Relaxed surfaces of HgTeSeTa7 (P4/nmm)

Miller indices refer to the conventional cell with roughly a = 4.7 Å, c = 18.1 Å. A slab's termination, or an adsorbate's site, needn't be the most stable one. Unless it was free, the lattice is the bulk crystal's, which may come from another functional.

A (001) slab (2 Hg, 2 Se, 14 Ta and 2 Te atoms), relaxed in r2SCAN+rVV10 with the first 10 atoms held:
20
Lattice="4.7624 0 0 0 4.7624 0 0 0 30.2774" pbc="T T F"
Ta 0 0 12.188
Ta 2.381 2.381 12.188
Ta 2.381 0 13.803
Ta 0 2.381 13.823
Ta 0 0 15.439
Ta 2.381 2.381 15.439
Ta 2.381 0 17.023
Ta 0 2.381 16.987
Ta 0 0 18.606
Ta 2.381 2.381 18.606
Te 0 2.381 7.417
Se 2.381 0 7.836
Ta 0 0 9.021
Ta 2.381 2.381 9.021
Ta 2.381 0 10.635
Ta 0 2.381 10.592
Se 0 2.381 19.806
Te 2.381 0 20.178
Hg 0 0 22.793
Hg 2.381 2.381 22.793

A (101) slab (10 Hg, 10 Se, 70 Ta and 10 Te atoms), relaxed in r2SCAN+rVV10:
100
Lattice="4.7624 0 0 0 18.6471 0 0 0 38.6782" pbc="T T F"
Se 0 3.174 7.007
Ta 2.381 3.873 7.902
Ta 0 5.375 8.397
Ta 2.381 6.682 8.905
Ta 0 8.146 9.341
Hg 0 17.429 9.255
Te 2.381 1.468 9.382
Ta 2.381 9.618 9.725
Te 0 13.874 9.724
Ta 0 2.984 9.889
Ta 0 11.031 9.98
Ta 2.381 12.51 10.306
Ta 2.381 4.467 10.544
Ta 0 5.983 11.113
Hg 2.381 16.723 11.208
Ta 2.381 7.519 11.579
Se 0 1.143 11.869
Ta 0 9.076 11.973
Ta 2.381 2.233 12.213
Ta 2.381 10.627 12.274
Ta 0 12.286 12.439
Se 2.381 13.451 12.747
Ta 0 3.786 12.768
Ta 2.381 5.288 13.284
Hg 0 16.145 13.266
Ta 0 6.903 13.756
Te 2.381 0.121 14.14
Ta 2.381 8.544 14.191
Ta 0 10.128 14.54
Ta 0 1.628 14.553
Ta 2.381 11.691 14.851
Ta 2.381 3.14 15.039
Te 0 13.165 15.202
Ta 0 4.69 15.497
Hg 2.381 15.677 15.771
Ta 2.381 6.304 15.972
Ta 0 7.915 16.397
Se 0 18.518 16.566
Ta 2.381 9.443 16.802
Ta 2.381 1.021 16.877
Ta 0 11.032 17.164
Ta 0 2.575 17.334
Se 2.381 12.173 17.481
Ta 2.381 4.086 17.755
Ta 0 5.673 18.214
Hg 0 14.979 18.188
Ta 2.381 7.279 18.647
Te 2.381 17.526 18.776
Ta 0 8.827 19.075
Ta 0 0.378 19.201
Ta 2.381 10.363 19.477
Ta 2.381 1.914 19.603
Te 0 11.863 19.903
Ta 0 3.462 20.031
Ta 2.381 5.068 20.464
Hg 2.381 14.41 20.49
Ta 0 6.655 20.923
Se 0 17.215 21.197
Ta 2.381 8.166 21.344
Ta 2.381 18.357 21.515
Ta 0 9.721 21.801
Ta 0 1.299 21.876
Se 2.381 10.871 22.113
Ta 2.381 2.826 22.281
Ta 0 4.437 22.707
Hg 0 13.711 22.907
Ta 2.381 6.051 23.181
Te 2.381 16.224 23.476
Ta 0 7.602 23.64
Ta 0 17.698 23.827
Ta 2.381 0.613 24.138
Ta 2.381 9.113 24.125
Ta 0 2.197 24.487
Te 0 10.62 24.539
Ta 2.381 3.839 24.923
Ta 0 5.453 25.394
Hg 2.381 13.243 25.412
Ta 2.381 6.955 25.91
Se 0 15.938 25.931
Ta 2.381 17.102 26.239
Ta 0 0.114 26.404
Ta 0 8.509 26.465
Ta 2.381 1.666 26.705
Se 2.381 9.598 26.81
Ta 0 3.222 27.099
Hg 0 12.666 27.471
Ta 2.381 4.758 27.565
Ta 0 6.274 28.134
Ta 0 16.879 28.372
Ta 2.381 18.358 28.698
Ta 2.381 7.758 28.789
Ta 0 1.124 28.954
Te 2.381 15.514 28.954
Ta 2.381 2.595 29.337
Te 0 9.274 29.297
Hg 2.381 11.959 29.423
Ta 0 4.059 29.773
Ta 2.381 5.366 30.281
Ta 0 6.868 30.776
Se 2.381 7.567 31.671

A (001) slab (4 Hg, 4 Se, 28 Ta and 4 Te atoms), relaxed in r2SCAN+rVV10:
40
Lattice="4.7624 0 0 0 9.5248 0 0 0 32.9287" pbc="T T F"
Hg 2.381 7.142 7.471
Hg 0 9.273 7.471
Te 2.381 0.011 10.092
Te 2.381 4.749 10.069
Se 0 2.372 10.49
Se 0 7.142 10.473
Ta 2.381 2.376 11.685
Ta 0 4.759 11.669
Ta 2.381 7.143 11.665
Ta 0 9.515 11.682
Ta 2.381 4.76 13.245
Ta 0 2.379 13.292
Ta 0 7.137 13.283
Ta 2.381 9.52 13.252
Ta 2.381 2.379 14.847
Ta 0 4.763 14.843
Ta 2.381 7.14 14.84
Ta 0 9.52 14.844
Ta 0 2.383 16.456
Ta 2.381 4.765 16.474
Ta 0 7.141 16.455
Ta 2.381 9.523 16.472
Ta 0 0.002 18.081
Ta 2.381 2.386 18.085
Ta 0 4.766 18.089
Ta 2.381 7.143 18.086
Ta 2.381 0.002 19.637
Ta 2.381 4.769 19.646
Ta 0 2.386 19.676
Ta 0 7.146 19.684
Ta 0 0.005 21.244
Ta 2.381 2.391 21.247
Ta 0 4.763 21.264
Ta 2.381 7.147 21.26
Se 2.381 0.009 22.439
Se 2.381 4.764 22.456
Te 0 2.37 22.837
Te 0 7.157 22.859
Hg 2.381 2.633 25.458
Hg 0 4.764 25.458

A (100) slab (6 Hg, 6 Se, 42 Ta and 6 Te atoms), relaxed in r2SCAN+rVV10:
60
Lattice="4.7624 0 0 0 18.0287 0 0 0 26.8059" pbc="T T F"
Te 2.381 3.181 6.778
Se 2.381 14.323 6.788
Hg 0 0.196 7.443
Ta 2.381 11.825 7.54
Ta 0 13.408 7.456
Ta 0 4.362 7.674
Ta 2.381 5.881 7.689
Ta 0 10.425 7.699
Ta 0 7.323 7.782
Ta 2.381 8.872 7.772
Te 0 15.354 9.504
Hg 2.381 0.169 9.596
Ta 2.381 13.785 9.638
Se 0 2.863 9.82
Ta 2.381 4.056 9.813
Ta 0 12.18 9.843
Ta 0 5.711 10.015
Ta 2.381 10.551 9.999
Ta 2.381 7.304 10.08
Ta 0 8.931 10.062
Se 2.381 15.119 12.012
Hg 0 17.946 12.002
Ta 2.381 12.323 12.137
Ta 0 13.959 12.09
Ta 0 10.72 12.247
Te 2.381 2.503 12.29
Ta 0 4.023 12.303
Ta 2.381 5.607 12.312
Ta 0 7.248 12.334
Ta 2.381 8.994 12.283
Ta 0 9.035 14.523
Ta 2.381 10.781 14.472
Ta 0 12.422 14.494
Ta 2.381 14.006 14.503
Te 0 15.526 14.516
Ta 2.381 7.309 14.559
Ta 2.381 4.07 14.716
Ta 0 5.706 14.669
Hg 2.381 0.083 14.804
Se 0 2.91 14.794
Ta 2.381 9.098 16.744
Ta 0 10.725 16.726
Ta 0 7.478 16.807
Ta 2.381 12.318 16.791
Ta 2.381 5.849 16.963
Ta 0 13.973 16.993
Se 2.381 15.166 16.986
Ta 0 4.243 17.167
Hg 0 17.859 17.21
Te 2.381 2.675 17.302
Ta 0 9.157 19.034
Ta 2.381 10.706 19.024
Ta 2.381 7.604 19.107
Ta 0 12.148 19.117
Ta 2.381 13.666 19.132
Ta 2.381 4.621 19.35
Ta 0 6.204 19.266
Hg 2.381 17.832 19.362
Se 0 3.706 20.018
Te 0 14.848 20.028

A (100) slab (10 Hg, 10 Se, 70 Ta and 10 Te atoms), relaxed in r2SCAN+rVV10:
100
Lattice="4.7624 0 0 0 18.0287 0 0 0 36.3307" pbc="T T F"
Te 2.381 3.231 6.712
Se 2.381 14.308 6.809
Hg 0 0.183 7.443
Ta 0 13.392 7.483
Ta 0 4.41 7.613
Ta 2.381 11.815 7.584
Ta 2.381 5.924 7.67
Ta 0 10.417 7.737
Ta 0 7.359 7.783
Ta 2.381 8.886 7.787
Te 0 15.318 9.543
Hg 2.381 0.12 9.608
Ta 2.381 13.741 9.641
Se 0 2.883 9.737
Ta 2.381 4.081 9.73
Ta 0 12.136 9.889
Ta 0 5.732 9.991
Ta 2.381 10.524 10.05
Ta 2.381 7.311 10.093
Ta 0 8.919 10.107
Se 2.381 15.012 12.023
Hg 0 17.929 12.004
Ta 0 13.854 12.087
Te 2.381 2.532 12.184
Ta 0 4.047 12.213
Ta 2.381 12.22 12.215
Ta 2.381 5.638 12.308
Ta 0 10.637 12.329
Ta 0 7.26 12.372
Ta 2.381 8.957 12.371
Ta 2.381 13.847 14.494
Te 0 15.406 14.48
Se 0 2.912 14.632
Ta 2.381 4.098 14.617
Ta 2.381 10.649 14.624
Ta 0 12.262 14.58
Hg 2.381 18.022 14.569
Ta 0 5.726 14.671
Ta 2.381 7.305 14.669
Ta 0 8.968 14.67
Ta 2.381 12.227 16.943
Ta 0 13.849 16.899
Se 2.381 15.037 16.89
Hg 0 18.007 16.917
Te 2.381 2.592 17.047
Ta 0 4.153 17.022
Ta 2.381 5.74 17.027
Ta 0 7.346 17.009
Ta 2.381 9.008 17
Ta 0 10.659 16.962
Ta 0 9.021 19.331
Ta 2.381 10.683 19.322
Ta 0 12.288 19.304
Ta 2.381 13.876 19.308
Te 0 15.436 19.283
Hg 2.381 0.022 19.414
Se 0 2.992 19.441
Ta 2.381 4.18 19.432
Ta 0 5.802 19.388
Ta 2.381 7.369 19.368
Ta 0 7.379 21.707
Ta 2.381 9.06 21.661
Ta 0 10.724 21.662
Ta 2.381 12.303 21.66
Ta 0 13.93 21.714
Se 2.381 15.117 21.698
Hg 0 0.006 21.762
Ta 0 4.182 21.837
Ta 2.381 5.766 21.751
Te 2.381 2.623 21.85
Ta 2.381 7.391 24.002
Ta 0 9.072 23.96
Ta 2.381 10.768 23.958
Ta 0 12.391 24.023
Ta 0 5.809 24.115
Ta 2.381 13.981 24.117
Te 0 15.497 24.147
Ta 2.381 4.175 24.244
Hg 2.381 0.1 24.327
Se 0 3.016 24.308
Ta 2.381 9.109 26.224
Ta 0 10.717 26.238
Ta 0 7.505 26.281
Ta 2.381 12.296 26.34
Ta 2.381 5.892 26.442
Ta 0 13.948 26.601
Se 2.381 15.145 26.594
Ta 0 4.288 26.69
Hg 0 17.908 26.723
Te 2.381 2.71 26.787
Ta 0 9.143 28.544
Ta 2.381 10.67 28.548
Ta 2.381 7.612 28.593
Ta 0 6.214 28.747
Ta 0 12.105 28.66
Ta 2.381 13.619 28.718
Ta 2.381 4.637 28.848
Hg 2.381 17.846 28.888
Se 0 3.721 29.522
Te 0 14.798 29.618

A (201) slab (10 Hg, 10 Se, 70 Ta and 10 Te atoms), relaxed in r2SCAN+rVV10 with the first 34 atoms held:
100
Lattice="4.7624 0 0 0 36.3706 0 0 0 26.3563" pbc="T T F"
Ta 2.381 10.236 11.204
Ta 0 28.422 11.204
Ta 0 11.807 11.411
Ta 2.381 29.957 11.407
Ta 2.381 13.376 11.619
Ta 0 31.562 11.619
Te 0 14.933 11.824
Se 2.381 32.746 11.775
Hg 2.381 17.562 12.171
Hg 0 35.747 12.171
Te 2.381 2.005 12.519
Se 0 20.563 12.568
Ta 0 3.562 12.724
Ta 2.381 21.747 12.724
Ta 2.381 5.131 12.931
Ta 0 23.352 12.936
Ta 0 6.702 13.139
Ta 2.381 24.887 13.139
Ta 2.381 8.323 13.353
Ta 0 26.488 13.35
Ta 0 9.925 13.565
Ta 2.381 28.11 13.565
Ta 2.381 11.46 13.767
Ta 0 29.681 13.772
Ta 0 13.064 13.979
Ta 2.381 31.25 13.979
Se 2.381 14.249 14.136
Te 0 32.807 14.185
Hg 0 17.25 14.532
Hg 2.381 35.435 14.532
Se 0 2.066 14.928
Te 2.381 19.878 14.879
Ta 2.381 3.25 15.085
Ta 0 21.435 15.085
Te 2.381 3.329 7.152
Se 0 21.716 7.407
Hg 2.381 17.963 7.65
Hg 0 0.186 7.809
Ta 0 4.416 8.145
Ta 2.381 22.58 8.125
Ta 2.381 5.929 8.339
Ta 0 24.164 8.329
Ta 0 7.355 8.61
Ta 2.381 25.555 8.6
Te 0 32.994 8.716
Ta 2.381 8.932 8.773
Ta 0 27.128 8.768
Se 2.381 14.551 8.936
Ta 0 10.501 8.991
Ta 2.381 28.695 8.988
Ta 2.381 11.936 9.071
Ta 0 30.165 9.089
Ta 0 13.525 9.359
Ta 2.381 31.684 9.362
Hg 0 17.749 9.786
Hg 2.381 36.008 9.861
Se 0 2.683 10.119
Te 2.381 20.518 10.06
Ta 2.381 3.87 10.249
Ta 0 22.069 10.279
Ta 0 5.483 10.626
Ta 2.381 23.641 10.599
Ta 2.381 7.053 10.868
Ta 0 25.246 10.867
Ta 0 8.634 11.058
Ta 2.381 26.821 11.056
Ta 0 4.874 15.234
Ta 2.381 23.018 15.249
Ta 2.381 6.443 15.408
Ta 0 24.628 15.41
Ta 0 8.013 15.625
Ta 2.381 26.2 15.626
Ta 2.381 9.589 15.823
Ta 0 27.78 15.82
Ta 0 11.181 16.103
Ta 2.381 29.342 16.076
Ta 2.381 12.743 16.427
Ta 0 30.946 16.454
Se 2.381 32.144 16.597
Te 0 14.304 16.664
Hg 2.381 17.025 16.828
Hg 0 35.254 16.781
Ta 0 3.177 17.315
Ta 2.381 21.329 17.325
Ta 2.381 4.69 17.552
Ta 0 22.918 17.57
Ta 0 6.138 17.666
Ta 2.381 24.333 17.674
Se 0 20.306 17.76
Ta 2.381 7.698 17.889
Ta 0 25.896 17.887
Te 2.381 1.863 17.967
Ta 0 9.26 18.092
Ta 2.381 27.464 18.082
Ta 2.381 10.645 18.373
Ta 0 28.889 18.361
Ta 0 12.228 18.582
Ta 2.381 30.402 18.561
Se 2.381 13.073 19.319
Te 0 31.467 19.572

A (201) slab (10 Hg, 10 Se, 70 Ta and 10 Te atoms), relaxed in r2SCAN+rVV10 with the first 38 atoms held:
100
Lattice="4.7624 0 0 0 36.3706 0 0 0 26.7034" pbc="T T F"
Ta 0 9.925 11.204
Ta 2.381 28.11 11.204
Ta 2.381 11.46 11.407
Ta 0 29.681 11.411
Ta 0 13.064 11.619
Ta 2.381 31.25 11.619
Se 2.381 14.249 11.775
Te 0 32.807 11.824
Hg 0 17.25 12.171
Hg 2.381 35.435 12.171
Te 2.381 19.878 12.519
Se 0 2.066 12.568
Ta 2.381 3.25 12.724
Ta 0 21.435 12.724
Ta 0 4.855 12.936
Ta 2.381 23.004 12.931
Ta 2.381 6.39 13.139
Ta 0 24.575 13.139
Ta 0 7.991 13.35
Ta 2.381 26.197 13.353
Ta 2.381 9.613 13.565
Ta 0 27.798 13.565
Ta 0 11.184 13.772
Ta 2.381 29.333 13.767
Ta 2.381 12.753 13.979
Ta 0 30.938 13.979
Se 2.381 32.122 14.136
Te 0 14.31 14.185
Hg 2.381 16.938 14.532
Hg 0 35.123 14.532
Te 2.381 1.381 14.879
Se 0 19.939 14.928
Ta 0 2.938 15.085
Ta 2.381 21.124 15.085
Ta 2.381 4.507 15.292
Ta 0 22.728 15.297
Ta 0 6.078 15.5
Ta 2.381 24.263 15.5
Te 2.381 21.222 7.138
Se 0 3.217 7.407
Hg 2.381 35.836 7.653
Ta 2.381 4.08 8.127
Ta 0 22.293 8.144
Ta 0 5.663 8.332
Ta 2.381 23.806 8.342
Ta 2.381 7.053 8.604
Ta 0 25.232 8.615
Te 0 14.501 8.724
Ta 0 8.627 8.771
Ta 2.381 26.806 8.776
Se 2.381 32.425 8.939
Ta 2.381 10.197 8.99
Ta 0 28.374 8.993
Ta 0 11.668 9.09
Ta 2.381 29.809 9.072
Ta 2.381 13.186 9.363
Ta 0 31.398 9.359
Hg 0 35.617 9.789
Hg 2.381 17.454 9.914
Te 2.381 2.015 10.061
Se 0 20.55 10.107
Ta 0 3.569 10.279
Ta 2.381 21.747 10.252
Ta 2.381 5.142 10.602
Ta 0 23.356 10.628
Ta 0 6.747 10.87
Ta 2.381 24.926 10.874
Ta 2.381 8.323 11.058
Ta 0 26.507 11.063
Ta 2.381 7.681 15.641
Ta 0 25.865 15.646
Ta 0 9.262 15.829
Ta 2.381 27.441 15.833
Ta 2.381 10.833 16.076
Ta 0 29.046 16.101
Ta 2.381 30.619 16.424
Ta 0 12.441 16.451
Se 2.381 13.638 16.596
Te 0 32.173 16.642
Hg 0 16.734 16.789
Hg 2.381 34.942 16.915
Ta 2.381 2.79 17.344
Ta 0 21.002 17.34
Ta 0 4.379 17.631
Ta 2.381 22.52 17.614
Ta 2.381 5.814 17.711
Ta 0 23.991 17.713
Se 0 1.763 17.765
Ta 0 7.382 17.927
Ta 2.381 25.561 17.932
Te 2.381 19.687 17.979
Ta 2.381 8.956 18.089
Ta 0 27.135 18.099
Ta 0 10.382 18.361
Ta 2.381 28.525 18.371
Ta 2.381 11.895 18.559
Ta 0 30.108 18.576
Hg 0 34.722 19.05
Se 2.381 30.972 19.296
Te 0 12.966 19.565

A (210) slab (10 Hg, 10 Se, 70 Ta and 10 Te atoms), relaxed in r2SCAN+rVV10:
100
Lattice="10.649 0 0 0 18.0287 0 0 0 24.4841" pbc="T T F"
Te 6.147 14.577 6.871
Se 6.1 3.625 7.094
Ta 1.285 4.735 7.65
Ta 1.209 13.239 7.621
Hg 1.318 0.197 7.667
Ta 6.613 6.051 7.676
Ta 1.233 7.483 7.723
Ta 1.234 10.502 7.708
Ta 6.582 11.949 7.671
Ta 6.583 8.98 7.755
Te 9.645 3.052 8.055
Se 9.655 14.67 8.219
Ta 4.316 10.56 8.543
Ta 9.602 11.983 8.547
Ta 4.194 13.505 8.532
Hg 4.468 17.933 8.511
Ta 4.178 4.444 8.566
Ta 9.648 5.956 8.582
Ta 4.317 7.408 8.561
Ta 9.598 8.982 8.563
Ta 7.49 13.82 9.407
Te 2.157 15.271 9.395
Hg 7.581 18.015 9.401
Se 2.155 3.053 9.531
Ta 7.474 4.192 9.454
Ta 2.143 9.005 9.738
Ta 2.133 12.133 9.729
Ta 2.139 5.89 9.763
Ta 7.498 7.406 9.766
Ta 7.489 10.588 9.751
Te 5.33 2.64 10.547
Se 5.341 15.026 10.519
Hg 10.633 0.132 10.579
Ta 10.641 4.09 10.607
Ta 5.336 12.232 10.625
Ta 0.007 13.904 10.613
Ta 5.339 5.734 10.658
Ta 10.641 7.373 10.723
Ta 5.31 9.003 10.671
Ta 10.635 10.647 10.709
Te 8.531 15.428 11.623
Se 8.523 2.927 11.671
Ta 8.526 5.722 11.707
Ta 8.529 9.006 11.744
Ta 3.209 10.667 11.746
Ta 8.535 12.337 11.68
Ta 3.195 13.95 11.719
Hg 3.181 17.982 11.679
Ta 3.198 4.093 11.767
Ta 3.218 7.346 11.766
Ta 6.375 7.362 12.738
Ta 1.055 9.023 12.74
Ta 6.366 10.683 12.718
Ta 6.386 13.936 12.717
Hg 6.403 0.046 12.805
Ta 6.39 4.078 12.765
Ta 1.049 5.692 12.804
Ta 1.058 12.307 12.777
Se 1.061 15.101 12.813
Te 1.053 2.601 12.862
Ta 9.598 7.381 13.775
Ta 4.274 9.026 13.813
Ta 9.593 10.656 13.761
Ta 4.245 12.294 13.826
Ta 9.577 4.125 13.871
Ta 4.248 5.797 13.859
Ta 9.593 13.939 13.877
Te 4.254 15.388 13.937
Hg 9.601 17.897 13.905
Se 4.243 3.003 13.966
Ta 2.095 7.441 14.733
Ta 7.441 9.024 14.746
Ta 2.086 10.623 14.718
Ta 7.445 12.138 14.721
Ta 7.451 5.896 14.755
Ta 2.11 13.837 15.03
Se 7.429 14.975 14.953
Hg 2.003 0.014 15.083
Te 7.428 2.758 15.089
Ta 2.094 4.209 15.077
Ta 10.631 6.046 15.937
Ta 5.268 7.469 15.942
Ta 10.635 9.046 15.922
Ta 5.267 10.621 15.923
Ta 10.585 12.073 15.902
Ta 5.407 13.584 15.918
Hg 5.116 0.096 15.974
Ta 5.39 4.524 15.952
Se 10.578 3.359 16.265
Te 10.588 14.976 16.429
Ta 3.001 9.049 16.729
Ta 3.002 6.08 16.813
Ta 8.35 7.527 16.776
Ta 8.351 10.546 16.761
Ta 2.971 11.978 16.808
Ta 8.299 13.294 16.834
Hg 8.266 17.831 16.817
Ta 8.375 4.79 16.863
Se 3.484 14.403 17.39
Te 3.437 3.452 17.613
